Relaxed structures from a DFT study of these cases:
- the reaction Mg(NMe2)* + Cl* + HNMe2(g) → Mg(NMe2)2* + HCl(g) at a top Mg atom (originally bonded to 5 Cl) on MgCl2(10-14)
- the reaction Mg(NMe2)2* → Mg vacancy + Mg(NMe2)2(g) at a top Mg atom (originally bonded to 5 Cl) on MgCl2(10-14)
- the reaction Mg* + 2 Cl* → Mg vacancy + MgCl2(g) at a top Mg atom (originally bonded to 5 Cl) on MgCl2(10-14)
- the reaction Mg* + 2 Cl* + 2 HNMe2(g) → Mg vacancy + Mg(NMe2)2(g) + 2 HCl(g) at a top Mg atom (originally bonded to 5 Cl) on MgCl2(10-14)
- the etch reaction MgCl2(s) + 2 HNMe2(g) → Mg(NMe2)2(g) + 2 HCl(g) of bulk MgCl2 (R-3m)
- a top Mg atom (originally bonded to 5 Cl) carrying 1 NMe2 (the surface has 1 Cl fewer) on MgCl2(10-14)
- a top Mg atom (originally bonded to 5 Cl) carrying 2 NMe2 (the surface has 2 Cl fewer) on MgCl2(10-14)

They can include metastable forms and reference structures, such as a clean host or a free molecule. Learned potentials proposed many of the starting structures, and made any amorphous part.

A slab (C4Cl46H12Mg24N2), relaxed in r2SCAN+rVV10 with the first 18 atoms held:
88
Lattice="13.0282 0 0 -5.1109 11.9838 0 0 0 27.5" pbc="T T F"
Cl 9.892 1.832 6.002
Cl 6.869 3.83 6.003
Cl 3.846 5.826 6.003
Cl 0.823 7.823 6.002
Cl -2.2 9.82 6
Cl 7.805 11.818 6
Cl 5.068 1.102 6.438
Cl 2.045 3.099 6.439
Cl -0.978 5.096 6.438
Cl 9.027 7.093 6.437
Cl 6.004 9.091 6.437
Cl 2.981 11.088 6.437
Mg 7.574 1.609 6.532
Mg 4.551 3.606 6.533
Mg 1.528 5.603 6.533
Mg -1.496 7.6 6.531
Mg 8.51 9.597 6.531
Mg 5.486 11.595 6.531
Mg 4.955 0.934 8.919
Mg 1.939 2.938 8.924
Mg -1.08 4.941 8.918
Cl 1.398 5.394 8.949
Mg 8.921 6.933 8.923
Cl -1.637 7.399 8.948
Mg 5.894 8.92 8.917
Mg 2.864 10.911 8.905
Cl 2.497 0.516 8.999
Cl 7.433 1.382 8.963
Cl -0.517 2.523 9.028
Cl 4.421 3.386 8.957
Cl 9.502 4.511 9.026
Cl 6.474 6.495 8.995
Cl 3.439 8.482 8.955
Cl 8.359 9.392 8.955
Cl 0.403 10.488 8.956
Cl 5.334 11.376 8.963
Cl 4.911 0.826 11.43
Cl 1.93 2.884 11.428
Cl -1.093 4.923 11.416
Cl 8.873 6.903 11.426
Cl 0.889 7.923 11.441
Cl 5.812 8.836 11.427
Cl 2.782 10.788 11.41
Mg 2.439 0.459 11.526
Cl 3.974 5.923 11.482
Mg 6.443 6.418 11.523
Mg 3.366 8.355 11.46
Cl -2.16 9.977 11.486
Mg 0.315 10.371 11.461
Cl 12.982 0.053 11.581
Mg -0.539 2.511 11.566
Cl 7.045 3.973 11.577
Mg 9.499 4.485 11.562
Cl 10.015 2.015 11.679
H 4.823 10.87 13.415
H 7.179 0.679 13.466
Mg 3.872 5.727 13.913
Mg 0.74 7.699 13.865
Cl 3.25 8.231 13.946
Mg -2.3 9.809 13.917
Cl 0.25 10.216 13.949
Mg 12.848 0.055 14.031
Cl 2.427 0.348 14.006
Cl -0.477 2.567 14.014
Mg 7.096 3.85 14.026
Cl 9.525 4.566 14.009
Cl 6.345 6.362 14.003
Mg 9.963 1.941 14.164
Cl 1.536 5.514 14.445
Cl -1.581 7.576 14.446
C 7.131 0.931 14.528
Cl 4.714 3.572 14.522
Cl 8.417 9.741 14.533
C 5.038 10.921 14.485
N 10.907 0.154 14.794
H 6.074 1.083 14.786
N 7.952 2.114 14.808
H 5.585 10.006 14.757
H 4.081 10.882 15.02
H 7.466 0.052 15.094
C 11.107 0.202 16.253
C 7.916 2.355 16.262
H 11.655 1.107 16.543
H 8.529 3.224 16.529
H 6.893 2.537 16.628
H 6.561 11.316 16.625
H 10.154 0.2 16.802
H 8.292 1.494 16.834

A slab (C4Cl46H12Mg24N2), relaxed in r2SCAN+rVV10 with the first 18 atoms held:
88
Lattice="13.0282 0 0 -5.1109 11.9838 0 0 0 27.5" pbc="T T F"
Cl 9.892 1.832 6.002
Cl 6.869 3.83 6.003
Cl 3.846 5.826 6.003
Cl 0.823 7.823 6.002
Cl -2.2 9.82 6
Cl 7.805 11.818 6
Cl 5.068 1.102 6.438
Cl 2.045 3.099 6.439
Cl -0.978 5.096 6.438
Cl 9.027 7.093 6.437
Cl 6.004 9.091 6.437
Cl 2.981 11.088 6.437
Mg 7.574 1.609 6.532
Mg 4.551 3.606 6.533
Mg 1.528 5.603 6.533
Mg -1.496 7.6 6.531
Mg 8.51 9.597 6.531
Mg 5.486 11.595 6.531
Mg 4.946 0.924 8.925
Cl -0.521 2.507 8.863
Mg 1.962 2.936 8.913
Mg -1.087 4.96 8.901
Mg 8.918 6.929 8.931
Mg 5.892 8.912 8.927
Cl 0.389 10.484 8.948
Mg 2.854 10.906 8.914
Cl 2.479 0.52 9.038
Cl 7.426 1.382 8.961
Cl 4.418 3.384 8.964
Cl 9.511 4.507 9.04
Cl 1.393 5.38 8.953
Cl 6.481 6.486 9.002
Cl -1.636 7.396 8.954
Cl 3.444 8.483 8.974
Cl 8.36 9.39 8.955
Cl 5.334 11.376 8.962
Mg -0.595 2.418 11.266
Cl 4.905 0.828 11.428
Cl 1.835 2.867 11.435
Cl -1.067 4.841 11.408
Cl 8.884 6.89 11.436
Cl 0.903 7.918 11.438
Cl 5.834 8.831 11.432
Cl 2.761 10.806 11.403
Cl 3.976 5.936 11.491
Mg 6.444 6.409 11.543
Mg 3.384 8.394 11.506
Cl -2.172 9.969 11.483
Mg 0.308 10.361 11.464
Mg 2.448 0.446 11.609
Cl 7.049 3.954 11.592
Mg 9.494 4.486 11.599
Cl 12.951 0.076 11.661
Cl 10.065 2.024 11.676
H 6.932 0.683 13.547
H -0.277 3.012 13.487
Mg 3.88 5.748 13.925
Mg 0.738 7.713 13.866
Mg -2.323 9.818 13.927
Cl 0.243 10.191 13.943
Cl 2.465 0.294 14.032
Cl 9.515 4.486 14.024
Cl 6.356 6.339 14.013
Cl 3.251 8.225 13.976
Mg 7.263 11.725 14.046
Mg 7.076 3.808 14.057
Cl 4.941 11.244 14.107
Mg 9.826 1.702 14.159
Cl 1.525 5.511 14.414
Cl -1.597 7.563 14.419
Cl 4.68 3.576 14.527
Cl 8.373 9.658 14.539
C 7.007 0.888 14.617
C -0.336 2.776 14.559
N 11.846 1.616 14.818
N 7.875 2.05 14.844
H 0.7 2.636 14.894
H 5.989 1.048 14.997
H -0.718 3.69 15.032
H 2.287 11.965 15.097
C 11.801 1.436 16.284
C 7.982 2.257 16.301
H 11.186 0.57 16.549
H 8.623 3.117 16.525
H -0.225 1.283 16.711
H 8.407 1.379 16.813
H 11.381 2.316 16.793
H 7.001 2.436 16.766

A slab (C4Cl46H12Mg24N2), relaxed in r2SCAN+rVV10 with the first 18 atoms held:
88
Lattice="13.0282 0 0 -5.1109 11.9838 0 0 0 27.5" pbc="T T F"
Cl 9.892 1.832 6.002
Cl 6.869 3.83 6.003
Cl 3.846 5.826 6.003
Cl 0.823 7.823 6.002
Cl -2.2 9.82 6
Cl 7.805 11.818 6
Cl 5.068 1.102 6.438
Cl 2.045 3.099 6.439
Cl -0.978 5.096 6.438
Cl 9.027 7.093 6.437
Cl 6.004 9.091 6.437
Cl 2.981 11.088 6.437
Mg 7.574 1.609 6.532
Mg 4.551 3.606 6.533
Mg 1.528 5.603 6.533
Mg -1.496 7.6 6.531
Mg 8.51 9.597 6.531
Mg 5.486 11.595 6.531
Mg 4.945 0.922 8.925
Cl -0.521 2.508 8.863
Mg 1.961 2.934 8.911
Mg -1.086 4.959 8.901
Mg 8.916 6.929 8.929
Mg 5.891 8.912 8.926
Cl 0.386 10.484 8.947
Mg 2.853 10.904 8.911
Cl 2.478 0.52 9.036
Cl 7.426 1.38 8.961
Cl 4.418 3.384 8.963
Cl 9.511 4.507 9.039
Cl 1.394 5.381 8.951
Cl 6.48 6.485 9.002
Cl -1.636 7.397 8.953
Cl 3.443 8.481 8.971
Cl 8.359 9.389 8.956
Cl 5.334 11.375 8.962
Mg -0.595 2.42 11.271
Cl 4.902 0.828 11.429
Cl 1.836 2.868 11.434
Cl -1.065 4.842 11.407
Cl 8.884 6.89 11.435
Cl 0.9 7.917 11.438
Cl 5.832 8.83 11.43
Cl 2.759 10.802 11.399
Cl 3.976 5.935 11.489
Mg 6.444 6.408 11.539
Mg 3.383 8.392 11.503
Cl -2.175 9.968 11.484
Mg 0.306 10.361 11.462
Mg 2.444 0.447 11.611
Cl 7.05 3.953 11.592
Mg 9.495 4.484 11.598
Cl 12.949 0.076 11.659
Cl 10.065 2.025 11.677
H 6.945 0.685 13.54
H -0.28 3.026 13.496
Mg 3.877 5.747 13.921
Mg 0.736 7.716 13.864
Mg -2.329 9.819 13.928
Cl 0.243 10.195 13.941
Cl 2.453 0.294 14.032
Cl 9.52 4.486 14.023
Cl 6.356 6.337 14.012
Cl 3.251 8.225 13.976
Mg 7.267 11.732 14.048
Mg 7.074 3.806 14.056
Cl 4.943 11.253 14.103
Mg 9.832 1.715 14.162
Cl 1.521 5.511 14.404
Cl -1.598 7.568 14.425
Cl 4.676 3.575 14.525
Cl 8.367 9.658 14.537
C 7.017 0.888 14.611
C -0.333 2.783 14.567
N 11.851 1.621 14.819
N 7.878 2.054 14.844
H 0.704 2.642 14.897
H 5.997 1.038 14.991
H -0.714 3.694 15.046
H 2.304 11.966 15.088
C 11.799 1.436 16.284
C 7.975 2.261 16.301
H 11.179 0.572 16.542
H 8.609 3.125 16.53
H -0.23 1.278 16.717
H 8.403 1.385 16.814
H 11.379 2.316 16.795
H 6.99 2.432 16.762

A molecule (C4H12MgN2), relaxed in r2SCAN+rVV10:
19
C4H12MgN2
Mg -0.007 0.009 -0.004
N 0.349 -0.439 -1.812
C -0.553 -0.219 -2.919
C 1.57 -1.054 -2.281
H -0.824 -1.158 -3.43
H -0.115 0.439 -3.69
H -1.486 0.249 -2.59
H 1.387 -2.028 -2.765
H 2.271 -1.231 -1.459
H 2.093 -0.429 -3.024
N -0.357 0.449 1.808
C -0.964 -0.444 2.768
C -0.053 1.716 2.432
H -1.902 -0.037 3.183
H -0.303 -0.642 3.629
H -1.205 -1.413 2.319
H -0.954 2.212 2.831
H 0.409 2.411 1.723
H 0.644 1.607 3.28
